Relaxed structures: Fm-3m LaH2(111) on Fm-3m PbTe(111)

8 cells of LaH2(111) on 6 of PbTe(111), with [10-1] along [1-21]; the film is strained by −0.3% and −0.3% in the plane and +0.3% along its normal. The learned potential PET-MAD placed the film on the substrate, for up to three pairs of terminations. DFT then relaxed up to 6 Å on each side of the interface, with the rest of the substrate held and the rest of the film rigid, and the same atoms of each slab alone.

The interface (64 H, 32 La, 36 Pb and 36 Te atoms), relaxed in r2SCAN+rVV10:
168
Lattice="0 7.9703 0 -13.8051 0 0 0 0 48" pbc="T T F"
Pb -13.794 0.081 6.94
Pb -9.192 0.081 6.94
Pb -4.591 0.081 6.94
Te -9.21 2.635 8.425
Te -4.608 2.635 8.425
Te -0.006 2.635 8.425
Te -11.498 6.653 8.409
Te -6.896 6.653 8.409
Te -2.294 6.653 8.409
Pb -11.504 1.402 10.178
Pb -6.903 1.402 10.178
Pb -2.301 1.402 10.178
Pb -13.797 5.352 10.506
Pb -9.196 5.352 10.506
Pb -4.594 5.352 10.506
Te -9.203 0 12.237
Te -4.602 0 12.237
Te 0 0 12.237
Te -11.504 3.985 12.237
Te -6.902 3.985 12.237
Te -2.301 3.985 12.237
Pb -9.203 2.657 14.116
Pb -4.602 2.657 14.116
Pb 0 2.657 14.116
Pb -11.504 6.642 14.116
Pb -6.902 6.642 14.116
Pb -2.301 6.642 14.116
Te -11.504 1.328 15.994
Te -6.902 1.328 15.994
Te -2.301 1.328 15.994
Te -9.203 5.314 15.994
Te -4.602 5.314 15.994
Te 0 5.314 15.994
Pb -9.203 0 17.873
Pb -4.602 0 17.873
Pb 0 0 17.873
Pb -11.504 3.985 17.873
Pb -6.902 3.985 17.873
Pb -2.301 3.985 17.873
Te -9.203 2.657 19.752
Te -4.602 2.657 19.752
Te 0 2.657 19.752
Te -11.504 6.642 19.752
Te -6.902 6.642 19.752
Te -2.301 6.642 19.752
Pb -11.504 1.328 21.63
Pb -6.902 1.328 21.63
Pb -2.301 1.328 21.63
Pb -9.203 5.314 21.63
Pb -4.602 5.314 21.63
Pb 0 5.314 21.63
Te -4.665 0.021 23.519
Te -11.601 3.941 23.534
Te -6.793 4.113 23.455
Te -13.721 7.945 23.486
Te -9.355 7.865 23.532
Te -2.258 3.985 23.639
Pb -9.149 2.64 24.889
Pb -2.344 6.715 25.104
Pb -6.919 6.684 25.45
Pb -13.795 2.459 25.63
Pb -4.484 2.968 25.662
Pb -11.561 6.485 25.723
Pb -10.374 3.031 27.682
Te -7.383 1.957 27.759
Te -13.093 4.568 27.82
Pb -6.017 4.762 27.798
Pb -2.899 5.31 27.799
Te -4.878 7.625 27.846
Te -12.615 0.468 27.914
Te -2.339 2.117 27.894
Te -9.242 6.064 27.852
La -1.308 0.085 30.217
La -4.759 2.087 30.247
La -11.617 6.144 30.24
La -8.147 0.095 30.303
H -10.457 0.154 30.407
La -8.198 4.062 30.37
La -1.292 4.069 30.419
La -11.707 2.144 30.515
H -0.182 2.061 30.467
H -0.123 6.104 30.488
La -4.715 6.041 30.609
H -7.055 6.064 30.583
H -3.573 0.143 30.797
H -10.51 4.143 30.837
H -3.585 4 30.943
H -7.03 2.074 31.087
H -12.81 0.092 31.275
H -5.871 0.107 31.263
H -2.412 2.046 31.253
H -9.362 2.064 31.26
H -12.839 4.15 31.314
H -5.917 4.074 31.285
H -9.332 6.14 31.255
H -2.368 6.091 31.309
H -4.722 2.09 32.747
H -8.178 0.103 32.793
H -1.274 0.108 32.763
H -8.186 4.103 32.826
H -11.632 6.107 32.781
H -11.623 2.107 32.93
H -1.272 4.094 32.875
H -4.724 6.086 33.01
La -12.794 0.108 33.726
La -5.883 0.128 33.737
La -9.317 2.096 33.736
La -2.425 2.094 33.704
La -5.883 4.077 33.744
La -9.332 6.1 33.712
La -12.779 4.115 33.75
La -2.406 6.097 33.764
H -10.477 0.112 34.505
H -3.575 0.112 34.505
H -7.026 2.104 34.505
H -0.123 2.104 34.505
H -10.477 4.097 34.505
H -3.575 4.097 34.505
H -7.026 6.089 34.505
H -0.123 6.089 34.505
H -12.778 0.112 36.141
H -5.875 0.112 36.141
H -9.327 2.104 36.141
H -2.424 2.104 36.141
H -12.778 4.097 36.141
H -5.875 4.097 36.141
H -9.327 6.089 36.141
H -2.424 6.089 36.141
La -10.475 0.112 36.958
La -3.572 0.112 36.958
La -7.024 2.105 36.958
La -0.121 2.105 36.958
La -10.475 4.098 36.958
La -3.572 4.098 36.958
La -7.024 6.09 36.958
La -0.121 6.09 36.958
H -8.178 0.114 37.805
H -1.275 0.114 37.805
H -11.629 2.106 37.805
H -4.726 2.106 37.805
H -8.178 4.099 37.805
H -1.275 4.099 37.805
H -11.629 6.091 37.805
H -4.726 6.091 37.805
H -10.481 0.106 39.427
H -3.579 0.106 39.427
H -7.03 2.099 39.427
H -0.127 2.099 39.427
H -10.481 4.092 39.427
H -3.579 4.092 39.427
H -7.03 6.084 39.427
H -0.127 6.084 39.427
La -8.176 0.109 40.153
La -1.273 0.109 40.153
La -11.627 2.102 40.153
La -4.724 2.102 40.153
La -8.176 4.094 40.153
La -1.273 4.094 40.153
La -11.627 6.087 40.153
La -4.724 6.087 40.153
H -12.781 0.108 41.047
H -5.879 0.108 41.047
H -9.33 2.1 41.047
H -2.427 2.1 41.047
H -12.781 4.093 41.047
H -5.879 4.093 41.047
H -9.33 6.085 41.047
H -2.427 6.085 41.047

The strained slab of Fm-3m LaH2(111) alone (64 H and 32 La atoms), relaxed in r2SCAN+rVV10:
96
Lattice="0 7.9703 0 -13.8051 0 0 0 0 25.6" pbc="T T F"
H -10.472 0.116 7.067
H -3.569 0.116 7.067
H -7.02 2.108 7.067
H -0.118 2.108 7.067
H -10.472 4.101 7.067
H -3.569 4.101 7.067
H -7.02 6.093 7.067
H -0.118 6.093 7.067
La -8.172 0.116 7.991
La -1.269 0.116 7.991
La -11.623 2.108 7.991
La -4.721 2.108 7.991
La -8.172 4.101 7.991
La -1.269 4.101 7.991
La -11.623 6.093 7.991
La -4.721 6.093 7.991
H -12.776 0.116 8.706
H -5.873 0.116 8.706
H -9.325 2.108 8.706
H -2.422 2.108 8.706
H -12.776 4.101 8.706
H -5.873 4.101 8.706
H -9.325 6.093 8.706
H -2.422 6.093 8.706
H -8.173 0.115 10.326
H -1.271 0.115 10.325
H -11.624 2.107 10.326
H -4.722 2.107 10.326
H -8.173 4.1 10.326
H -1.271 4.1 10.326
H -11.624 6.093 10.326
H -4.722 6.093 10.326
La -12.779 0.115 11.159
La -5.876 0.115 11.159
La -9.327 2.107 11.159
La -2.425 2.107 11.159
La -12.779 4.1 11.159
La -5.876 4.1 11.159
La -9.327 6.093 11.159
La -2.425 6.093 11.159
H -10.473 0.115 11.979
H -3.57 0.115 11.979
H -7.021 2.107 11.979
H -0.119 2.107 11.979
H -10.473 4.1 11.979
H -3.57 4.1 11.979
H -7.021 6.093 11.979
H -0.119 6.093 11.979
H -12.773 0.115 13.615
H -5.871 0.115 13.615
H -9.322 2.107 13.615
H -2.42 2.107 13.615
H -12.773 4.1 13.615
H -5.871 4.1 13.615
H -9.322 6.093 13.615
H -2.42 6.093 13.615
La -10.47 0.115 14.432
La -3.568 0.115 14.432
La -7.019 2.108 14.432
La -0.117 2.108 14.432
La -10.47 4.101 14.432
La -3.568 4.101 14.432
La -7.019 6.093 14.432
La -0.117 6.093 14.432
H -8.173 0.117 15.279
H -1.27 0.117 15.279
H -11.624 2.109 15.279
H -4.722 2.109 15.279
H -8.173 4.102 15.279
H -1.27 4.102 15.279
H -11.624 6.095 15.279
H -4.722 6.095 15.279
H -10.476 0.11 16.901
H -3.574 0.11 16.901
H -7.025 2.102 16.901
H -0.123 2.102 16.901
H -10.476 4.095 16.901
H -3.574 4.095 16.901
H -7.025 6.087 16.901
H -0.123 6.087 16.901
La -8.171 0.112 17.628
La -1.269 0.112 17.628
La -11.623 2.105 17.628
La -4.72 2.105 17.628
La -8.171 4.098 17.628
La -1.269 4.098 17.628
La -11.623 6.09 17.628
La -4.72 6.09 17.628
H -12.777 0.111 18.521
H -5.874 0.111 18.521
H -9.325 2.103 18.521
H -2.423 2.103 18.521
H -12.777 4.096 18.521
H -5.874 4.096 18.521
H -9.325 6.088 18.521
H -2.423 6.088 18.521
